Relaxed point defects in ZnI2 (P-3m1)

Each is one defect in a periodic cell, named by the atoms that it adds and removes. Nearby atoms may have rearranged, and its site needn't be the most stable one. Unless it was free, the lattice is the bulk crystal's, which may come from another functional.

Te in place of one I atom (I35TeZn18, charge -1), relaxed in r2SCAN+rVV10:
54
Lattice="12.0999 0 0 6.0499 10.4788 0 0 0 13.5582" pbc="T T T"
Zn 6.055 3.476 0.044
Zn 8.089 7.002 0.023
Zn 16.118 6.998 0.042
Zn 12.101 0.158 0.065
Zn 10.223 3.427 0.065
Zn 13.966 3.406 0.055
Te 12.086 2.329 1.541
I 4.045 2.295 1.641
I 8.028 2.296 1.646
I 10.074 5.841 1.627
I 14.093 5.84 1.636
I 8.086 9.29 1.635
I 12.094 9.31 1.577
I 16.082 9.295 1.648
I 6.038 5.815 1.674
I 4.057 4.677 5.147
I 8.09 4.674 5.148
I 12.12 4.671 5.148
I 2.039 1.179 5.15
I 6.074 1.171 5.153
I 10.107 1.18 5.154
I 6.071 8.169 5.15
I 10.112 8.17 5.152
I 14.133 8.171 5.154
Zn 0.004 0.001 6.774
Zn 4.034 0.006 6.773
Zn 8.07 0.002 6.776
Zn 2.019 3.496 6.772
Zn 6.051 3.495 6.775
Zn 10.085 3.49 6.773
Zn 4.036 6.988 6.776
Zn 8.073 6.988 6.776
Zn 12.105 6.985 6.776
I 4.023 2.325 8.39
I 8.048 2.324 8.391
I 12.084 2.313 8.396
I 6.035 5.812 8.408
I 10.061 5.804 8.392
I 14.114 5.81 8.394
I 8.045 9.296 8.392
I 12.085 9.305 8.401
I 16.123 9.298 8.388
I 2.092 1.163 11.827
I 10.057 1.165 11.827
I 12.125 4.728 11.832
I 6.077 1.187 11.917
I 10.101 8.162 11.903
I 14.147 8.167 11.913
I 4.05 4.673 12
I 8.119 4.66 12.01
I 6.067 8.209 12.006
Zn 4.004 0.026 13.529
Zn 8.123 0.035 13.519
Zn 12.109 6.957 13.528

Te in place of one I atom (I35TeZn18, charge +1), relaxed in r2SCAN+rVV10:
54
Lattice="12.0999 0 0 6.0499 10.4788 0 0 0 13.5582" pbc="T T T"
Zn 6.608 3.617 0.009
Zn 8.046 0.058 0.091
Zn 8.375 6.772 0.054
Zn 9.98 10.25 0.08
Zn 12.203 7.124 0.181
Zn 10.606 3.132 0.66
I 2.853 2.469 1.586
I 5.879 5.595 1.573
Te 12.067 1.176 1.742
I 14.221 6.29 1.679
I 8.239 8.848 1.666
I 12.02 9.519 1.747
I 8.099 2.367 1.808
I 10.269 5.582 1.754
I 16.072 9.608 1.883
I 6.038 8.217 5.13
I 2.037 1.148 5.215
I 6.042 1.233 5.177
I 10.071 1.257 5.241
I 4.014 4.706 5.167
I 8.074 4.729 5.168
I 12.147 4.652 5.162
I 10.153 8.163 5.201
I 14.114 8.244 5.224
Zn 8.051 7.019 6.75
Zn 4.044 0.033 6.82
Zn 12.076 0.02 6.828
Zn 6.044 3.534 6.769
Zn 10.086 3.535 6.831
Zn 14.105 3.532 6.806
Zn 12.09 7.016 6.824
Zn 16.123 7.024 6.773
Zn 8.034 0.033 6.865
I 3.993 2.374 8.413
I 8 2.373 8.44
I 10.068 5.806 8.424
I 6 5.861 8.372
I 14.04 5.879 8.415
I 8.045 9.253 8.401
I 16.111 9.339 8.44
I 12.094 2.33 8.454
I 12.048 9.388 8.473
I 2.161 0.918 11.609
I 4.034 4.808 11.601
I 8.09 4.865 11.819
I 9.87 1.379 11.911
I 10.301 8.058 11.961
I 5.953 8.202 12.019
I 14.107 8.361 11.976
I 5.89 1.42 12.217
I 12.144 4.483 12.169
Zn 2.28 3.326 12.759
Zn 12.034 0.188 12.864
Zn 3.97 6.823 13.358

Te in place of one I atom (I35TeZn18, atomic moments summing to 0.6 μB), relaxed in r2SCAN+rVV10:
54
Lattice="12.0999 0 0 6.0499 10.4788 0 0 0 13.5582" pbc="T T T"
Zn 8.222 6.893 0.024
Zn 8.104 0.013 0.083
Zn 16.069 7.019 0.073
Zn 12.187 7.101 0.144
Zn 9.969 10.415 0.219
Zn 10.611 3.283 0.544
I 3.506 2.352 1.534
I 5.938 5.641 1.576
Te 12.074 1.543 1.741
I 8.043 2.314 1.73
I 10.137 5.643 1.7
I 14.046 5.923 1.664
I 8.158 8.961 1.694
I 15.989 9.265 1.748
I 12.033 9.417 1.722
I 6.031 8.202 5.143
I 2.024 1.153 5.203
I 6.026 1.213 5.177
I 10.042 1.205 5.202
I 12.109 4.637 5.161
I 4.007 4.697 5.164
I 8.06 4.713 5.167
I 10.124 8.158 5.207
I 14.089 8.203 5.221
Zn 4.024 0.037 6.827
Zn 8.033 0.023 6.85
Zn 12.066 0.017 6.793
Zn 6.027 3.521 6.773
Zn 10.063 3.518 6.792
Zn 14.087 3.517 6.791
Zn 8.045 7.015 6.77
Zn 12.081 7.01 6.82
Zn 16.115 7.016 6.776
I 12.063 2.311 8.418
I 3.986 2.382 8.417
I 8.005 2.369 8.418
I 10.066 5.807 8.417
I 6.003 5.858 8.377
I 14.046 5.85 8.416
I 8.032 9.277 8.403
I 16.1 9.325 8.426
I 12.043 9.375 8.46
I 2.16 1.01 11.675
I 4.098 4.879 11.752
I 8.11 4.866 11.833
I 9.911 1.314 11.891
I 10.25 8.12 12.003
I 6.016 8.269 12.025
I 14.108 8.257 11.968
I 5.989 1.337 12.086
I 12.187 4.492 12.08
Zn 2.337 3.387 12.93
Zn 12.069 0.23 13.057
Zn 6.497 3.58 13.472
